Relaxed structures: P4/nmm LaCuOS(101) on P4/nmm LaCuOSe(101)

1 cell of LaCuOS(101) on 1 of LaCuOSe(101), with [010] along [010]; the film is strained by +3.1% and +2.0% in the plane and −1.5% along its normal. The learned potential PET-MAD placed the film on the substrate, for up to three pairs of terminations. DFT then relaxed up to 6 Å on each side of the interface, with the rest of the substrate held and the rest of the film rigid, and the same atoms of each slab alone.

The interface (22 Cu, 22 La, 22 O, 12 S and 10 Se atoms), relaxed in r2SCAN+rVV10:
88
Lattice="4.0426 0 0 0 9.6371 0 0 0 51.84" pbc="T T F"
Se 0.004 3.301 6.602
O 4.041 6.851 7.219
Cu 2.025 2.529 7.547
La 2.013 5.767 7.645
La 4.04 8.778 8.516
O 2.02 7.721 8.984
Cu 0.005 2.937 9.087
Se 2.027 1.472 9.71
Se 0 5.095 10.244
Cu 2.02 3.709 10.836
O 0 8.502 10.837
La 2.021 7.404 11.384
La 0 0.853 12.166
Cu 0 4.55 12.685
O 2.021 9.368 12.685
Se 2.021 3.215 13.301
Se 0 6.732 13.903
O 0 0.579 14.52
Cu 2.021 5.398 14.52
La 2.021 9.095 15.038
La 0 2.549 15.836
O 2.021 1.427 16.354
Cu 0 6.246 16.354
Se 2.021 4.911 16.971
Se 0 8.428 17.572
O 0 2.275 18.189
Cu 2.021 7.093 18.189
La 2.021 1.153 18.707
La 4.041 4.24 19.501
O 2.02 3.121 20.028
Cu 4.041 7.949 20.021
Se 2.019 6.601 20.616
Se 0 0.493 21.242
Cu 2.023 8.794 21.778
O 4.04 3.965 21.856
La 2.018 2.845 22.387
La 4.038 5.959 23.124
Cu 4.03 0.157 23.741
O 2.017 4.834 23.657
Se 2.013 8.385 24.234
S 4.036 2.19 24.892
Cu 2.009 0.99 25.469
O 4.037 5.679 25.462
La 2.015 4.545 25.996
La 4.036 7.691 26.7
Cu 4.03 1.771 27.248
O 2.015 6.559 27.236
S 2.015 0.498 27.789
S 4.034 3.85 28.437
Cu 2.006 2.584 28.973
O 4.036 7.403 29.021
La 2.015 6.268 29.562
La 4.037 9.435 30.212
Cu 4.037 3.497 30.787
O 2.015 8.313 30.761
S 2.014 2.239 31.336
S 4.032 5.59 31.968
Cu 2.013 4.343 32.518
O 4.036 9.155 32.542
La 2.016 8.029 33.093
La 4.037 1.532 33.748
O 2.015 0.409 34.296
Cu 4.037 5.231 34.322
S 2.014 3.973 34.871
S 4.032 7.324 35.504
O 4.036 1.252 36.078
Cu 2.013 6.076 36.053
La 2.016 0.126 36.628
La 4.037 3.266 37.283
O 2.015 2.143 37.832
Cu 4.037 6.965 37.858
S 2.014 5.707 38.407
S 4.032 9.058 39.039
O 4.036 2.986 39.613
Cu 2.013 7.81 39.588
La 2.016 1.859 40.163
La 4.035 5.014 40.806
O 2.015 3.904 41.386
Cu 4.032 8.689 41.388
S 2.02 7.325 41.892
S 4.041 1.211 42.473
Cu 2.009 9.382 42.961
O 4.034 4.665 43.192
La 2.012 3.611 43.671
Cu 4.031 0.187 44.541
La 4.026 6.661 44.461
O 2.012 5.574 44.909
S 2.013 9.075 45.287

The strained slab of P4/nmm LaCuOS(101) alone (12 Cu, 12 La, 12 O and 12 S atoms), relaxed in r2SCAN+rVV10:
48
Lattice="4.0426 0 0 0 9.6371 0 0 0 33.6" pbc="T T F"
S 3.844 2.207 6.699
O 4.024 5.758 7.011
La 1.987 4.665 7.448
Cu 1.749 1.5 7.538
La 4.042 7.694 8.312
O 2.021 6.63 8.759
Cu 3.731 2.101 8.998
S 2.118 0.378 9.492
S 0.095 4.019 10.096
Cu 1.743 2.422 10.596
O 0.005 7.372 10.589
La 2.029 6.251 11.16
La 4.036 9.416 11.826
Cu 4.035 3.477 12.401
O 2.013 8.293 12.375
S 2.012 2.219 12.95
S 4.031 5.57 13.583
Cu 2.011 4.323 14.132
O 4.035 9.135 14.157
La 2.014 8.009 14.707
La 4.036 1.513 15.362
O 2.013 0.39 15.911
Cu 4.035 5.211 15.936
S 2.012 3.953 16.485
S 4.031 7.304 17.118
O 4.035 1.232 17.692
Cu 2.011 6.057 17.667
La 2.014 0.106 18.242
La 4.036 3.246 18.897
O 2.013 2.124 19.446
Cu 4.035 6.945 19.472
S 2.012 5.687 20.021
S 4.031 9.038 20.653
O 4.035 2.966 21.227
Cu 2.011 7.791 21.203
La 2.014 1.84 21.778
La 4.033 4.994 22.421
O 2.013 3.884 23
Cu 4.03 8.669 23.002
S 2.018 7.305 23.507
S 4.039 1.192 24.087
Cu 2.007 9.363 24.575
O 4.032 4.646 24.806
La 2.01 3.591 25.285
La 4.024 6.642 26.075
Cu 4.029 0.167 26.155
O 2.01 5.554 26.523
S 2.011 9.055 26.902

The interface (22 Cu, 22 La, 22 O, 12 S and 10 Se atoms), relaxed in r2SCAN+rVV10:
88
Lattice="4.0426 0 0 0 9.6371 0 0 0 51.84" pbc="T T F"
La 0.003 8.889 6.716
O 2.025 7.917 6.969
Se 2.027 1.628 7.457
Cu 0.007 2.868 7.648
Se 0.003 5.173 8.209
O 0.003 8.547 8.889
Cu 2.025 3.904 8.952
La 2.022 7.362 9.346
La 0 0.87 10.248
Cu 0.009 4.587 10.631
O 2.023 9.367 10.701
Se 2.027 3.224 11.329
Se 0 6.732 11.926
O 0 0.579 12.543
Cu 2.021 5.398 12.543
La 2.021 9.095 13.061
La 0 2.549 13.859
O 2.021 1.427 14.378
Cu 0 6.246 14.378
Se 2.021 4.911 14.994
Se 0 8.428 15.596
O 0 2.275 16.212
Cu 2.021 7.093 16.212
La 2.021 1.153 16.731
La 0 4.244 17.529
O 2.021 3.123 18.047
Cu 0 7.941 18.047
Se 2.021 6.607 18.664
Se 0.001 0.491 19.253
Cu 2.025 8.8 19.842
O 4.04 3.97 19.881
La 2.019 2.848 20.405
La 4.037 5.947 21.183
Cu 4.031 0.029 21.703
O 2.016 4.826 21.711
Se 2.012 8.341 22.295
Se 4.037 2.189 22.936
O 4.035 5.688 23.531
Cu 2.017 0.859 23.597
La 2.013 4.562 24.068
La 4.032 7.693 24.785
O 2.011 6.564 25.319
Cu 4.028 1.739 25.427
S 2.008 0.483 25.905
S 4.031 3.856 26.526
Cu 2.01 2.601 27.077
O 4.031 7.398 27.107
La 2.009 6.262 27.65
La 4.031 9.424 28.312
Cu 0.002 3.484 28.878
O 2.01 8.291 28.859
S 2.014 2.222 29.422
S 4.027 5.572 30.065
Cu 2.007 4.325 30.614
O 4.031 9.137 30.639
La 2.01 8.011 31.189
La 4.032 1.514 31.844
O 2.01 0.392 32.393
Cu 4.032 5.213 32.419
S 2.008 3.955 32.968
S 4.027 7.306 33.6
Cu 2.007 6.059 34.15
O 4.031 1.234 34.174
La 2.01 0.108 34.725
La 4.032 3.248 35.38
O 2.01 2.126 35.928
Cu 4.032 6.947 35.954
S 2.008 5.689 36.503
S 4.027 9.04 37.136
O 4.031 2.968 37.71
Cu 2.007 7.793 37.685
La 2.01 1.842 38.26
La 4.032 4.982 38.915
O 2.01 3.86 39.464
Cu 4.032 8.681 39.489
S 2.008 7.423 40.038
S 4.034 1.17 40.608
Cu 2.009 9.485 41.195
O 4.029 4.719 41.267
La 2.007 3.545 41.719
La 4.027 6.733 42.622
Cu 4.031 0.49 42.85
O 2.008 5.535 43.051
S 2.01 8.976 43.502
Cu 2.015 1.528 44.183
S 4.038 2.691 44.295
O 4.028 6.004 44.993
La 2.006 4.998 45.176

The strained slab of P4/nmm LaCuOS(101) alone (12 Cu, 12 La, 12 O and 12 S atoms), relaxed in r2SCAN+rVV10:
48
Lattice="4.0426 0 0 0 9.6371 0 0 0 33.6" pbc="T T F"
La 4.029 8.02 6.647
O 2.008 7.004 6.816
S 2.01 0.681 7.53
Cu 4.031 1.814 7.662
S 4.03 3.996 8.343
O 4.029 7.463 8.77
Cu 2.009 2.847 8.992
La 2.008 6.27 9.208
La 4.028 9.459 10.126
Cu 4.028 3.527 10.643
O 2.007 8.269 10.569
S 2.006 2.165 11.233
S 4.023 5.562 11.812
Cu 2.004 4.315 12.361
O 4.027 9.128 12.386
La 2.007 8.001 12.936
La 4.028 1.505 13.591
O 2.006 0.382 14.14
Cu 4.028 5.203 14.166
S 2.005 3.945 14.715
S 4.023 7.296 15.348
O 4.027 1.224 15.922
Cu 2.004 6.049 15.897
La 2.007 0.098 16.472
La 4.028 3.239 17.127
O 2.006 2.116 17.675
Cu 4.028 6.937 17.701
S 2.005 5.679 18.25
S 4.023 9.03 18.883
Cu 2.004 7.783 19.432
O 4.027 2.958 19.457
La 2.007 1.832 20.007
La 4.028 4.973 20.662
O 2.006 3.85 21.211
Cu 4.028 8.671 21.237
S 2.005 7.413 21.786
S 4.031 1.161 22.355
Cu 2.005 9.476 22.942
O 4.026 4.709 23.015
La 2.003 3.535 23.466
La 4.023 6.724 24.369
Cu 4.028 0.48 24.597
O 2.004 5.525 24.798
S 2.006 8.966 25.249
Cu 2.012 1.519 25.93
S 4.034 2.681 26.042
O 4.024 5.995 26.74
La 2.002 4.988 26.923

The interface (22 Cu, 22 La, 22 O, 12 S and 10 Se atoms), relaxed in r2SCAN+rVV10:
88
Lattice="4.0426 0 0 0 9.6371 0 0 0 53.76" pbc="T T F"
Se 0.004 3.301 7.107
O 4.041 6.851 7.724
Cu 2.025 2.529 8.052
La 2.013 5.767 8.15
La 4.04 8.778 9.022
O 2.02 7.721 9.489
Cu 0.005 2.937 9.592
Se 2.027 1.472 10.215
Se 0 5.095 10.749
Cu 2.02 3.709 11.342
O 0 8.502 11.342
La 2.021 7.404 11.889
La 0 0.853 12.672
Cu 0 4.55 13.19
O 2.021 9.368 13.19
Se 2.021 3.215 13.807
Se 0 6.732 14.408
O 0 0.579 15.025
Cu 2.021 5.398 15.025
La 2.021 9.095 15.543
La 0 2.549 16.341
O 2.021 1.427 16.86
Cu 0 6.246 16.86
Se 2.021 4.911 17.476
Se 0 8.428 18.078
O 0 2.275 18.694
Cu 2.021 7.093 18.694
La 2.021 1.153 19.213
La 0 4.306 20.013
O 2.021 3.167 20.51
Cu 4.039 7.869 20.555
Se 2.019 6.532 21.157
Se 0.001 0.5 21.68
Cu 2.026 8.643 22.328
O 0 3.901 22.453
La 2.022 2.77 22.732
Cu 0.005 8.984 23.807
La 0.001 5.704 24.2
O 2.022 4.499 24.349
Se 2.025 8.301 24.826
O 0.001 4.765 26.4
La 2.022 3.519 26.498
Cu 2.022 0.068 27.078
S 0.002 1.32 27.312
S 2.022 7.675 28.251
O 2.022 4.28 28.595
Cu 0 8.931 28.652
La 0.001 5.463 29.058
La 2.022 2.213 29.909
O 0.001 3.403 30.357
Cu 2.017 8.19 30.502
S 4.042 9.505 31.007
S 2.018 6.102 31.606
O 2.022 2.537 32.18
Cu 4.041 7.349 32.155
La 0.002 3.663 32.73
La 2.023 0.523 33.385
O 0.001 1.645 33.934
Cu 2.023 6.461 33.96
S 0 7.719 34.509
S 2.018 4.368 35.141
O 2.022 0.803 35.715
Cu 4.041 5.616 35.691
La 0.002 1.929 36.266
La 2.023 8.426 36.92
Cu 2.023 4.728 37.495
O 0.001 9.549 37.469
S 0 5.985 38.044
S 2.018 2.634 38.677
Cu 4.041 3.882 39.226
O 2.022 8.706 39.251
La 0.002 0.195 39.801
La 2.023 6.692 40.456
Cu 2.023 2.994 41.031
O 0.001 7.815 41.005
S 0 4.252 41.579
S 2.026 0.867 42.149
Cu 0 2.189 42.736
O 2.021 6.955 42.808
La 4.041 8.13 43.26
La 2.018 4.941 44.163
Cu 2.023 1.547 44.391
O 4.041 6.139 44.592
S 0.001 2.698 45.043
Cu 0.007 0.509 45.724
S 2.029 8.983 45.836
O 2.019 5.67 46.534
La 4.04 6.676 46.717
